Relaxed structures: P63/mmc Ti(0001) on P4/nmm BiOCl(001)

12 cells of Ti(0001) on 6 of BiOCl(001), with [11-20] along [120]; the film is strained by +4.5% and −2.4% in the plane and −1.0% along its normal. The learned potential PET-MAD placed the film on the substrate, for up to three pairs of terminations. DFT then relaxed up to 6 Å on each side of the interface, with the rest of the substrate held and the rest of the film rigid, and the same atoms of each slab alone.

The interface (Bi36Cl36O36Ti60), relaxed in r2SCAN+rVV10:
168
Lattice="3.8929 7.7858 0 -7.7858 7.7858 0 0 0 44.8" pbc="T T F"
Cl -1.947 3.897 6.651
Cl 1.946 3.897 6.651
Cl -5.84 7.79 6.651
Cl -1.947 7.79 6.651
Cl 1.946 7.79 6.651
Cl -1.947 11.683 6.651
Bi -0.005 1.946 8.027
Bi -3.898 5.839 8.027
Bi -0.005 5.839 8.027
Bi -3.898 9.732 8.027
Bi -0.005 9.732 8.027
Bi -3.898 13.625 8.027
O -0.001 0.004 9.281
O -1.948 1.949 9.279
O -3.894 3.897 9.281
O -0.001 3.897 9.281
O -5.841 5.842 9.279
O -1.948 5.842 9.279
O 1.945 5.842 9.279
O -3.894 7.79 9.281
O -0.001 7.79 9.281
O -5.841 9.735 9.279
O -1.948 9.735 9.279
O -3.894 11.683 9.281
Bi -1.948 3.897 10.529
Bi 1.944 3.898 10.529
Bi -5.841 7.79 10.529
Bi -1.948 7.79 10.529
Bi 1.944 7.79 10.529
Bi -1.949 11.683 10.529
Cl 0 1.947 11.869
Cl -3.893 5.839 11.869
Cl 0 5.839 11.869
Cl -3.893 9.732 11.869
Cl 0 9.732 11.869
Cl -3.893 13.625 11.869
Cl -1.946 3.893 14.044
Cl 1.946 3.893 14.044
Cl -5.839 7.786 14.044
Cl -1.947 7.786 14.044
Cl 1.947 7.786 14.044
Cl -1.947 11.679 14.044
Bi 0 1.947 15.374
Bi -3.893 5.839 15.374
Bi 0 5.839 15.374
Bi -3.893 9.732 15.374
Bi 0 9.732 15.374
Bi -3.893 13.625 15.374
O 0 0 16.632
O -1.946 1.946 16.632
O -3.893 3.893 16.632
O 0 3.893 16.632
O -5.839 5.839 16.632
O -1.947 5.839 16.632
O 1.947 5.839 16.632
O -3.893 7.786 16.632
O 0 7.786 16.632
O -5.839 9.732 16.632
O -1.947 9.732 16.632
O -3.893 11.679 16.632
Bi -1.946 3.893 17.89
Bi 1.946 3.893 17.89
Bi -5.839 7.786 17.89
Bi -1.947 7.786 17.89
Bi 1.947 7.786 17.89
Bi -1.947 11.679 17.89
Cl 0 1.947 19.221
Cl -3.893 5.839 19.221
Cl 0 5.839 19.221
Cl -3.893 9.732 19.221
Cl 0 9.732 19.221
Cl -3.893 13.625 19.221
Cl -1.946 3.893 21.395
Cl 1.946 3.893 21.395
Cl -5.839 7.786 21.395
Cl -1.947 7.786 21.395
Cl 1.947 7.786 21.395
Cl -1.947 11.679 21.395
Bi 0.069 5.727 22.645
Bi -3.904 5.857 22.722
Bi 0.076 9.722 22.749
Bi -3.967 9.854 22.744
Bi 0.02 1.956 22.8
Bi -3.885 13.591 22.778
O 1.954 5.874 23.793
O -0.14 3.875 23.868
O -5.857 9.678 23.917
O -3.87 3.898 24.049
O -1.993 5.832 24.029
O -0.01 7.721 23.986
O -3.865 7.859 24.009
O -1.869 9.753 24.037
O -3.726 11.71 23.974
O -5.748 5.906 24.118
O 1.92 9.667 24.135
O -3.892 15.525 24.189
Bi -1.934 7.789 25.062
Bi -1.821 3.87 25.192
Bi 1.891 7.456 25.197
Bi -5.807 7.988 25.22
Bi -1.943 11.719 25.174
Bi 1.541 4.312 26.888
Cl -4.11 6.194 27.257
Cl 0.077 9.332 27.289
Cl -3.341 14.054 27.332
Cl -0.719 1.415 27.423
Cl -3.117 9.321 27.41
Cl -1.05 6.358 27.52
Ti -7.14 8.077 29.144
Ti -4.37 8.091 29.132
Ti -1.368 8.238 29.092
Ti 1.561 8.213 29.125
Ti -1.733 13.265 29.125
Ti -0.971 3.079 29.208
Ti -2.633 5.47 29.18
Ti -5.861 10.637 29.241
Ti -0.069 10.877 29.225
Ti -4.694 13.199 29.178
Ti 0.351 5.53 29.301
Ti -2.993 10.822 29.291
Ti -2.84 7.25 31.276
Ti 2.914 7.19 31.299
Ti 1.354 9.871 31.327
Ti 0.318 1.99 31.356
Ti -1.301 4.65 31.439
Ti 1.689 4.564 31.436
Ti -4.247 4.74 31.399
Ti -5.805 7.217 31.362
Ti 0.033 7.299 31.354
Ti -4.466 9.764 31.378
Ti -1.556 9.835 31.37
Ti -3.215 12.486 31.424
Ti -1.018 2.963 33.658
Ti -2.64 5.558 33.658
Ti 0.28 5.558 33.658
Ti -7.182 8.154 33.658
Ti -4.262 8.154 33.658
Ti -1.342 8.154 33.658
Ti 1.577 8.154 33.658
Ti -5.884 10.749 33.658
Ti -2.964 10.749 33.658
Ti -0.045 10.749 33.658
Ti -4.586 13.344 33.658
Ti -1.667 13.344 33.658
Ti 0.371 2.064 35.992
Ti -4.171 4.659 35.992
Ti -1.251 4.659 35.992
Ti 1.669 4.659 35.992
Ti -5.793 7.254 35.992
Ti -2.873 7.254 35.992
Ti 0.046 7.254 35.992
Ti 2.966 7.254 35.992
Ti -4.495 9.85 35.992
Ti -1.575 9.85 35.992
Ti 1.344 9.85 35.992
Ti -3.197 12.445 35.992
Ti -1.062 2.959 38.144
Ti -2.684 5.555 38.144
Ti 0.236 5.555 38.144
Ti -7.226 8.15 38.144
Ti -4.306 8.15 38.144
Ti -1.386 8.15 38.144
Ti 1.533 8.15 38.144
Ti -5.928 10.745 38.144
Ti -3.008 10.745 38.144
Ti -0.089 10.745 38.144
Ti -4.63 13.341 38.144
Ti -1.711 13.341 38.144

The strained slab of P63/mmc Ti(0001) alone (Ti60), relaxed in r2SCAN+rVV10:
60
Lattice="3.8929 7.7858 0 -7.7858 7.7858 0 0 0 22.4" pbc="T T F"
Ti 0.897 5.298 6.749
Ti -6.565 7.895 6.75
Ti -0.4 2.703 6.755
Ti -4.941 5.3 6.755
Ti -2.024 5.301 6.753
Ti -3.646 7.896 6.752
Ti -0.725 7.895 6.755
Ti 2.192 7.896 6.751
Ti -5.267 10.492 6.753
Ti -2.347 10.491 6.751
Ti 0.573 10.49 6.751
Ti -3.97 13.086 6.755
Ti -3.545 4.368 8.885
Ti -0.627 4.371 8.884
Ti -5.17 6.966 8.884
Ti -2.252 6.965 8.885
Ti 0.671 6.963 8.884
Ti -6.789 9.559 8.885
Ti -3.87 9.561 8.884
Ti -0.951 9.562 8.884
Ti 1.966 9.56 8.885
Ti -5.496 12.156 8.885
Ti -2.574 12.155 8.885
Ti -4.196 14.754 8.884
Ti -0.374 2.706 11.204
Ti -4.915 5.301 11.204
Ti -1.996 5.301 11.204
Ti 0.924 5.301 11.204
Ti -6.537 7.896 11.204
Ti -3.618 7.896 11.204
Ti -0.698 7.896 11.204
Ti 2.222 7.896 11.204
Ti -5.24 10.491 11.204
Ti -2.32 10.491 11.204
Ti 0.6 10.491 11.204
Ti -3.942 13.087 11.204
Ti -3.527 4.402 13.538
Ti -0.607 4.402 13.538
Ti -5.149 6.997 13.538
Ti -2.229 6.997 13.538
Ti 0.691 6.997 13.538
Ti -6.771 9.592 13.538
Ti -3.851 9.592 13.538
Ti -0.931 9.592 13.538
Ti 1.988 9.592 13.538
Ti -5.473 12.188 13.538
Ti -2.553 12.188 13.538
Ti -4.175 14.783 13.538
Ti -0.418 2.702 15.69
Ti -4.959 5.297 15.69
Ti -2.04 5.297 15.69
Ti 0.88 5.297 15.69
Ti -6.582 7.893 15.69
Ti -3.662 7.893 15.69
Ti -0.742 7.893 15.69
Ti 2.178 7.893 15.69
Ti -5.284 10.488 15.69
Ti -2.364 10.488 15.69
Ti 0.556 10.488 15.69
Ti -3.986 13.083 15.69
